Relaxed crystal structures

HgGeMoBr6 (P4/nmm), relaxed in r2SCAN+rVV10:
{"group": "P4/nmm", "origin": 2, "cell": {"a": 7.385, "c": 10.937}, "sites": [["Hg", "2a", 0.75, 0.25, 0], ["Ge", "2c", 0.25, 0.25, 0.2901], ["Mo", "2c", 0.25, 0.25, 0.7603], ["Br", "2c", 0.25, 0.25, 0.5167], ["Br", "2c", 0.25, 0.25, 0.9883], ["Br", "8j", 0.006, 0.006, 0.7716]]}

HgGeMoBr6 (P-1), relaxed in r2SCAN+rVV10:
{"group": "P-1", "cell": {"a": 10.14, "b": 14.067, "c": 12.113, "alpha": 93.46, "beta": 89.05, "gamma": 73.88}, "sites": [["Mo", "2i", 0.1578, -0.0469, 0.0787], ["Mo", "2i", 0.0598, 0.1078, -0.0359], ["Mo", "2i", -0.0895, 0.0714, 0.1254], ["Br", "2i", 0.3937, -0.1141, 0.1766], ["Br", "2i", 0.1519, 0.2601, -0.0833], ["Br", "2i", -0.2284, 0.1786, 0.2953], ["Br", "2i", 0.1284, 0.1308, 0.1695], ["Br", "2i", 0.3047, -0.0093, -0.0832], ["Br", "2i", 0.0076, -0.082, 0.2402], ["Br", "2i", -0.1868, 0.2255, 0.0096], ["Br", "2i", 0.6479, 0.7665, 0.3972], ["Br", "2i", 0.2749, 0.7321, 0.3762], ["Br", "2i", -0.0238, 0.6551, 0.5446], ["Br", "2i", 0.7621, 0.5198, 0.647], ["Br", "2i", 0.3888, 0.5725, 0.6212], ["Br", "2i", 0.1142, 0.4724, 0.7501], ["Br", "2i", 0.838, 0.4732, 0.9467], ["Br", "2i", 0.4966, 0.4042, 0.8655], ["Br", "2i", 0.4371, 0.2621, 0.14], ["Br", "2i", 0.5284, 0.0436, 0.3623], ["Br", "2i", 0.1497, 0.0509, 0.4713], ["Ge", "2i", 0.4096, 0.9182, 0.3997], ["Ge", "2i", -0.0415, 0.3629, 0.7921], ["Ge", "2i", 0.896, 0.6242, 0.7298], ["Hg", "2i", 0.5419, 0.568, 0.8567], ["Hg", "2i", 0.0849, 0.8209, 0.5194], ["Hg", "2i", 0.4176, 0.3924, 0.6081]]}

HgGeMoBr6 (C2/m), relaxed in r2SCAN+rVV10:
{"group": "C2/m", "cell": {"a": 6.623, "b": 11.38, "c": 41.551, "beta": 92.49}, "sites": [["Hg", "4g", 0, 0.1137, 0], ["Br", "4g", 0, 0.3425, 0], ["Hg", "8j", 0.518, 0.1138, 0.076], ["Br", "8j", 0.5206, 0.3398, 0.078], ["Br", "4i", 0.2455, 0, 0.1545], ["Br", "8j", 0.2261, 0.3291, 0.155], ["Ge", "4i", 0.9162, 0, 0.2038], ["Ge", "8j", 0.9115, 0.3338, 0.1933], ["Br", "4i", 0.596, 0, 0.2382], ["Br", "8j", 0.5871, 0.3361, 0.2389], ["Br", "4i", 0.2952, 0, 0.3149], ["Br", "8j", 0.7714, 0.1739, 0.3151], ["Mo", "8j", 0.9561, 0.3333, 0.3508], ["Br", "4i", 0.6197, 0, 0.3864], ["Br", "8j", 0.1397, 0.1728, 0.3863], ["Br", "4i", 0.337, 0, 0.4643], ["Br", "8j", 0.816, 0.1731, 0.4644], ["Mo", "4h", 0, 0.3332, 0.5]]}

HgGeMoBr6 (P-1), relaxed in r2SCAN+rVV10:
{"group": "P-1", "cell": {"a": 6.571, "b": 6.191, "c": 26.581, "alpha": 90.04, "beta": 97.71, "gamma": 89.84}, "sites": [["Hg", "2i", 0.4722, 0.2525, 0.029], ["Hg", "2i", 0.113, 0.2512, -0.024], ["Br", "2i", 0.8435, 0.246, 0.072], ["Br", "2i", 0.2452, 0.7521, 0.0726], ["Br", "2i", 0.4126, 0.2624, 0.1543], ["Br", "2i", 0.7336, 0.731, 0.1509], ["Br", "2i", 0.9513, 0.2246, 0.2391], ["Br", "2i", 0.2741, 0.7619, 0.2393], ["Ge", "2i", 0.0812, -0.0089, 0.1723], ["Ge", "2i", 0.6143, 0.4987, 0.2183], ["Br", "2i", 0.4906, 0.249, 0.3232], ["Br", "2i", 0.8236, 0.7498, 0.3265], ["Br", "2i", 0.0192, 0.2488, 0.3925], ["Br", "2i", 0.3871, 0.7505, 0.3916], ["Br", "2i", 0.5716, 0.2503, 0.462], ["Br", "2i", 0.8866, 0.7493, 0.4594], ["Mo", "2i", 0.6965, 0.014, 0.3924], ["Mo", "2i", 0.6963, 0.4854, 0.3923]]}

HgGeBr4 (P21/m), no spin, relaxed in r2SCAN+rVV10:
{"group": "P2_1/m", "cell": {"a": 5.288, "b": 7.424, "c": 9.815, "beta": 104.9}, "sites": [["Br", "2e", 0.1673, 0.25, -0.0838], ["Hg", "2e", -0.0857, 0.25, 0.0981], ["Ge", "2e", -0.3108, 0.25, 0.2898], ["Br", "2e", -0.0178, 0.25, 0.5076], ["Br", "4f", 0.418, 0.4971, 0.2849]]}

HgGeMoBr6 (P-1), relaxed in r2SCAN+rVV10:
{"group": "P-1", "cell": {"a": 9.823, "b": 17.539, "c": 12.701, "alpha": 120.14, "beta": 109.67, "gamma": 89.09}, "sites": [["Mo", "2i", 0.1664, 0.0609, 0.0198], ["Mo", "2i", -0.0536, 0.1081, 0.0963], ["Mo", "2i", 0.1035, 0.0021, 0.1539], ["Br", "2i", 0.4104, 0.1381, 0.034], ["Br", "2i", -0.1349, 0.2613, 0.2338], ["Br", "2i", 0.2485, 0.0036, 0.3616], ["Br", "2i", 0.0133, 0.1681, -0.0348], ["Br", "2i", 0.322, -0.0433, 0.0785], ["Br", "2i", 0.2182, 0.1727, 0.2689], ["Br", "2i", -0.1182, 0.0492, 0.2302], ["Ge", "2i", 0.2722, 0.1954, -0.2673], ["Hg", "2i", 0.3705, 0.2961, -0.0251], ["Br", "2i", 0.4895, 0.3893, 0.2231], ["Br", "2i", 0.4175, 0.0872, -0.3021], ["Br", "2i", 0.3058, 0.2674, -0.3682], ["Br", "2i", 0.0333, 0.1247, -0.3555], ["Ge", "2i", -0.1711, 0.4255, 0.1023], ["Hg", "2i", -0.1478, 0.4727, 0.3278], ["Br", "2i", -0.1801, 0.5255, 0.5396], ["Br", "2i", -0.3133, 0.2842, -0.0659], ["Br", "2i", 0.0508, 0.4229, 0.0774], ["Br", "2i", -0.2955, 0.5197, 0.0403], ["Hg", "2i", 0.599, 0.2503, 0.2798], ["Ge", "2i", 0.6919, 0.2863, 0.5101], ["Br", "2i", 0.946, 0.3301, 0.6101], ["Br", "2i", 0.5907, 0.3998, 0.6337], ["Br", "2i", 0.6352, 0.1625, 0.5168]]}

HgGeMoBr6 (P-1), relaxed in r2SCAN+rVV10:
{"group": "P-1", "cell": {"a": 10.191, "b": 10.247, "c": 19.216, "alpha": 98.7, "beta": 87.61, "gamma": 122.08}, "sites": [["Mo", "2i", 0.1566, 0.0204, 0.0548], ["Mo", "2i", 0.0146, 0.1714, 0.0566], ["Mo", "2i", -0.1462, -0.131, 0.0577], ["Br", "2i", 0.3809, 0.0514, 0.1329], ["Br", "2i", 0.0394, 0.4173, 0.1348], ["Br", "2i", -0.3572, -0.3258, 0.1347], ["Br", "2i", 0.287, -0.0211, -0.0601], ["Br", "2i", 0.0022, 0.2785, -0.0562], ["Br", "2i", -0.3155, -0.3204, -0.0541], ["Br", "2i", 0.0237, 0.0602, 0.1689], ["Br", "2i", 0.6785, 0.3278, -0.0095], ["Hg", "2i", 0.6654, 0.3575, 0.1277], ["Ge", "2i", 0.7624, 0.4745, 0.2516], ["Br", "2i", 0.577, 0.4917, 0.3178], ["Br", "2i", 0.8235, 0.3311, 0.3087], ["Br", "2i", 0.9815, 0.7193, 0.2507], ["Hg", "2i", 0.3638, 0.7249, 0.1493], ["Ge", "2i", 0.4201, 0.8112, 0.2795], ["Br", "2i", 0.673, 0.9054, 0.3109], ["Br", "2i", 0.3673, -0.0032, 0.3267], ["Br", "2i", 0.2643, 0.5853, 0.3279], ["Ge", "2i", 0.1822, 0.2997, 0.4833], ["Br", "2i", 0.0773, 0.19, 0.3689], ["Hg", "2i", 0.2556, 0.5734, 0.5043], ["Br", "2i", 0.3044, 0.8361, 0.5223], ["Br", "2i", 0.0099, 0.1661, 0.564], ["Br", "2i", 0.3782, 0.2495, 0.4915]]}

HgGeMoBr6 (P-1), relaxed in r2SCAN+rVV10:
{"group": "P-1", "cell": {"a": 11.422, "b": 11.181, "c": 16.196, "alpha": 90.73, "beta": 93.02, "gamma": 59.45}, "sites": [["Mo", "2i", 0.1884, -0.0989, 0.0014], ["Mo", "2i", 0.0061, 0.1162, 0.0804], ["Mo", "2i", 0.0049, -0.119, 0.0804], ["Br", "2i", 0.4519, -0.2407, 0.0016], ["Br", "2i", 0.0075, 0.293, 0.1875], ["Br", "2i", 0.0182, -0.2995, 0.1875], ["Br", "2i", 0.1927, 0.1315, 0.0015], ["Br", "2i", 0.1912, -0.334, 0.0014], ["Br", "2i", 0.198, -0.1001, 0.1642], ["Br", "2i", -0.176, 0.0946, 0.1604], ["Hg", "2i", 0.0037, 0.4999, 0.0819], ["Hg", "2i", 0.5825, 0.5577, 0.1573], ["Hg", "2i", 0.4449, 0.4328, 0.1574], ["Br", "2i", 0.7262, 0.6679, 0.1655], ["Br", "2i", 0.3021, 0.3232, 0.167], ["Ge", "2i", 0.0023, -0.003, 0.4257], ["Ge", "2i", 0.3351, 0.3314, 0.4296], ["Ge", "2i", 0.668, 0.665, 0.4195], ["Br", "2i", 0.1103, 0.1076, 0.3826], ["Br", "2i", 0.7786, 0.1069, 0.3773], ["Br", "2i", 0.1181, 0.7712, 0.3863], ["Br", "2i", 0.4441, 0.4423, 0.385], ["Br", "2i", 0.1129, 0.4439, 0.381], ["Br", "2i", 0.4462, 0.1071, 0.3863], ["Br", "2i", 0.78, 0.7764, 0.3852], ["Br", "2i", 0.4515, 0.7738, 0.3583], ["Br", "2i", 0.7804, 0.4399, 0.3763]]}

HgGeMoBr6 (P-1), relaxed in r2SCAN+rVV10:
{"group": "P-1", "cell": {"a": 13.779, "b": 9.667, "c": 13.213, "alpha": 96.25, "beta": 91.08, "gamma": 95.87}, "sites": [["Mo", "2i", 0.1119, 0.1249, 0.0092], ["Mo", "2i", 0.076, -0.1471, 0.0022], ["Mo", "2i", -0.0042, 0.0152, 0.1414], ["Br", "2i", 0.2785, 0.2969, 0.0158], ["Br", "2i", 0.1902, -0.3558, -0.0092], ["Br", "2i", -0.0042, 0.037, 0.3379], ["Br", "2i", 0.1814, -0.0069, 0.1524], ["Br", "2i", -0.193, 0.038, 0.1287], ["Br", "2i", 0.0322, 0.2876, 0.1463], ["Br", "2i", -0.0404, -0.2579, 0.132], ["Hg", "2i", 0.5383, 0.2081, 0.0342], ["Br", "2i", 0.5717, 0.0494, -0.1195], ["Ge", "2i", 0.5241, 0.3751, 0.1859], ["Br", "2i", 0.4823, 0.596, 0.1514], ["Br", "2i", 0.6708, 0.4178, 0.2735], ["Br", "2i", 0.406, 0.298, 0.2928], ["Hg", "2i", 0.2486, 0.5175, 0.1544], ["Ge", "2i", 0.2256, 0.5637, 0.3405], ["Br", "2i", 0.3626, 0.6645, 0.4338], ["Br", "2i", 0.1074, 0.7184, 0.3669], ["Br", "2i", 0.1716, 0.3594, 0.4035], ["Br", "2i", 0.9076, 0.4391, 0.3552], ["Hg", "2i", 0.8265, 0.2092, 0.3891], ["Ge", "2i", 0.717, -0.0017, 0.4169], ["Br", "2i", 0.7111, -0.0369, 0.5872], ["Br", "2i", 0.7558, -0.2108, 0.333], ["Br", "2i", 0.5585, 0.0167, 0.3645]]}

HgGeBr3 (P-1), no spin, relaxed in r2SCAN+rVV10:
{"group": "P-1", "cell": {"a": 8.341, "b": 5.757, "c": 7.874, "alpha": 89.68, "beta": 55.72, "gamma": 96.64}, "sites": [["Ge", "2i", -0.036, 0.1002, 0.1522], ["Hg", "2i", 0.2074, 0.3998, 0.1463], ["Br", "2i", 0.3952, 0.7186, 0.2127], ["Br", "2i", -0.3202, 0.2548, 0.249], ["Br", "2i", -0.1406, -0.2111, 0.4001]]}

HgGeMoBr6 (P-1), relaxed in r2SCAN+rVV10:
{"group": "P-1", "cell": {"a": 6.573, "b": 6.203, "c": 52.542, "alpha": 90.1, "beta": 90.28, "gamma": 89.88}, "sites": [["Hg", "2i", 0.6975, 0.2521, 0.0698], ["Hg", "2i", 0.3722, 0.2518, 0.0421], ["Hg", "2i", 0.7912, 0.7491, 0.0392], ["Hg", "2i", 0.1165, 0.7507, 0.0668], ["Br", "2i", 0.0489, 0.2496, 0.0906], ["Br", "2i", 0.4516, 0.753, 0.0907], ["Br", "2i", 0.4402, 0.7506, 0.0178], ["Br", "2i", 0.0336, 0.2499, 0.0185], ["Br", "2i", 0.5744, 0.2639, 0.1315], ["Br", "2i", 0.8982, 0.7348, 0.13], ["Br", "2i", 0.0736, 0.23, 0.1731], ["Br", "2i", 0.3951, 0.7607, 0.173], ["Ge", "2i", 0.2354, 0.9936, 0.1394], ["Ge", "2i", 0.7425, 0.5012, 0.1642], ["Br", "2i", 0.5793, 0.2709, 0.2177], ["Br", "2i", 0.8984, 0.7384, 0.218], ["Br", "2i", 0.0808, 0.2323, 0.2607], ["Br", "2i", 0.4031, 0.7701, 0.2608], ["Ge", "2i", 0.2406, 1.0015, 0.2272], ["Ge", "2i", 0.7402, 0.5039, 0.251], ["Br", "2i", 0.577, 0.246, 0.3036], ["Br", "2i", 0.9084, 0.7475, 0.3048], ["Br", "2i", 0.0701, 0.2468, 0.3377], ["Br", "2i", 0.4392, 0.748, 0.3379], ["Br", "2i", 0.5886, 0.2485, 0.3729], ["Br", "2i", 0.9049, 0.7474, 0.3715], ["Mo", "2i", 0.7483, 0.0107, 0.338], ["Mo", "2i", 0.7482, 0.4841, 0.3379], ["Br", "2i", 0.0902, 0.2489, 0.411], ["Br", "2i", 0.4066, 0.7482, 0.4125], ["Br", "2i", 0.5743, 0.2484, 0.4462], ["Br", "2i", 0.942, 0.7497, 0.4458], ["Br", "2i", 0.0917, 0.25, 0.4809], ["Br", "2i", 0.4078, 0.7493, 0.4796], ["Mo", "2i", 0.2521, 0.0119, 0.446], ["Mo", "2i", 0.2521, 0.4863, 0.446]]}

HgGeMoBr6 (P-1), relaxed in r2SCAN+rVV10:
{"group": "P-1", "cell": {"a": 10.327, "b": 10.326, "c": 11.742, "alpha": 74.26, "beta": 87.6, "gamma": 71.87}, "sites": [["Hg", "2i", 0.0706, 0.2539, 0.4724], ["Hg", "2i", 0.3184, 0.2282, 0.4057], ["Ge", "2i", 0.0761, 0.6541, 0.9292], ["Ge", "2i", 0.2509, 0.0252, 0.9594], ["Mo", "2i", 0.3297, 0.5844, 0.5466], ["Mo", "2i", 0.3518, 0.6596, 0.6972], ["Br", "2i", 0.0448, 0.124, 0.8571], ["Br", "2i", 0.0757, 0.4485, 0.1503], ["Br", "2i", 0.1039, 0.8211, 0.712], ["Br", "2i", 0.1418, 0.4695, 0.6109], ["Br", "2i", 0.1437, 0.7967, 0.4115], ["Br", "2i", 0.2297, 0.0775, 0.1386], ["Br", "2i", 0.3007, 0.4827, 0.8861], ["Br", "2i", 0.3283, 0.7839, -0.0042], ["Br", "2i", 0.3929, 0.4616, 0.2477], ["Br", "2i", 0.4006, 0.1191, 0.8469], ["Br", "2i", 0.4124, 0.8918, 0.6131], ["Br", "2i", 0.4963, 0.3263, 0.5955]]}
